Relaxed structures: In0.3125Al0.375Ga0.3125As/InP on InP(001)

Each layer is strained to the substrate's lattice, and an alloy is one quasirandom cell.

A superlattice of the two layers (Al9As24Ga9In30P24), relaxed in r2SCAN:
96
Lattice="8.3226 0 0 0 8.3226 0 0 0 34.7506" pbc="T T T"
Ga 0.016 4.185 0.688
Ga 4.141 4.184 0.718
Al 0.016 8.302 0.661
Ga 4.142 8.302 0.687
As 6.26 4.254 2.038
As 6.25 8.229 1.989
As 2.057 4.173 2.112
As 2.069 8.313 2.064
Al 2.062 2.06 3.438
In 6.268 2.061 3.478
Al 2.063 6.265 3.476
Ga 6.259 6.263 3.47
As 4.045 2.08 4.847
As 4.159 6.245 4.804
As 0.126 1.98 4.942
As 0.003 6.343 4.895
Al 0.034 0.005 6.403
In 4.124 0 6.408
In 0.039 4.164 6.397
In 4.122 4.164 6.402
As 6.339 0.099 7.826
As 6.242 4.065 7.917
As 1.977 8.31 7.946
As 2.079 4.169 8.039
Al 2.06 2.061 9.341
Ga 6.26 2.062 9.334
Al 2.061 6.258 9.339
In 6.262 6.265 9.335
As 0.001 2.073 10.748
As 4.158 2.058 10.706
As 0.11 6.248 10.808
As 4.056 6.261 10.762
Al 0.029 0.001 12.142
Ga 4.125 0.001 12.128
Ga 0.031 4.158 12.129
Ga 4.126 4.159 12.094
As 6.233 4.243 13.422
As 6.237 8.235 13.432
As 2.087 4.141 13.545
As 2.079 0.021 13.556
Al 2.088 2.082 14.942
In 6.241 2.08 14.911
Al 2.087 6.241 14.901
Ga 6.236 6.238 14.879
As 8.32 6.236 16.248
As 4.165 6.239 16.258
As 0.096 2.081 16.362
As 4.07 2.082 16.37
In 0.013 4.189 17.898
In 4.15 4.19 17.905
In 0.011 8.289 17.897
In 4.15 8.293 17.901
P 2.08 4.184 19.395
P 6.244 4.168 19.364
P 2.08 8.299 19.394
P 6.243 8.315 19.363
In 2.081 2.08 20.85
In 6.243 2.08 20.845
In 2.082 6.241 20.892
In 6.243 6.241 20.859
P 4.164 2.081 22.33
P 8.322 2.081 22.33
P 4.171 6.241 22.35
P 8.315 6.242 22.349
In 4.165 0.004 23.82
In 8.321 0.004 23.819
In 4.165 4.157 23.821
In 8.321 4.157 23.82
P 2.081 0.001 25.296
P 6.243 0.002 25.299
P 2.081 4.161 25.297
P 6.243 4.16 25.301
In 2.08 2.08 26.777
In 6.243 2.08 26.777
In 2.08 6.243 26.778
In 6.243 6.243 26.779
P 4.163 2.08 28.252
P 8.322 2.079 28.256
P 0 6.244 28.262
P 4.162 6.244 28.258
In 4.164 0.005 29.737
In 8.32 0.004 29.742
In 4.164 4.158 29.732
In 8.32 4.158 29.735
P 2.083 0.013 31.213
P 6.239 0.005 31.226
P 2.082 4.15 31.204
P 6.24 4.158 31.217
In 2.083 2.087 32.708
In 6.239 2.087 32.711
In 2.084 6.237 32.662
In 6.239 6.238 32.696
P 4.161 2.09 34.214
P 8.321 2.085 34.204
P 0.018 6.241 34.155
P 4.143 6.235 34.167
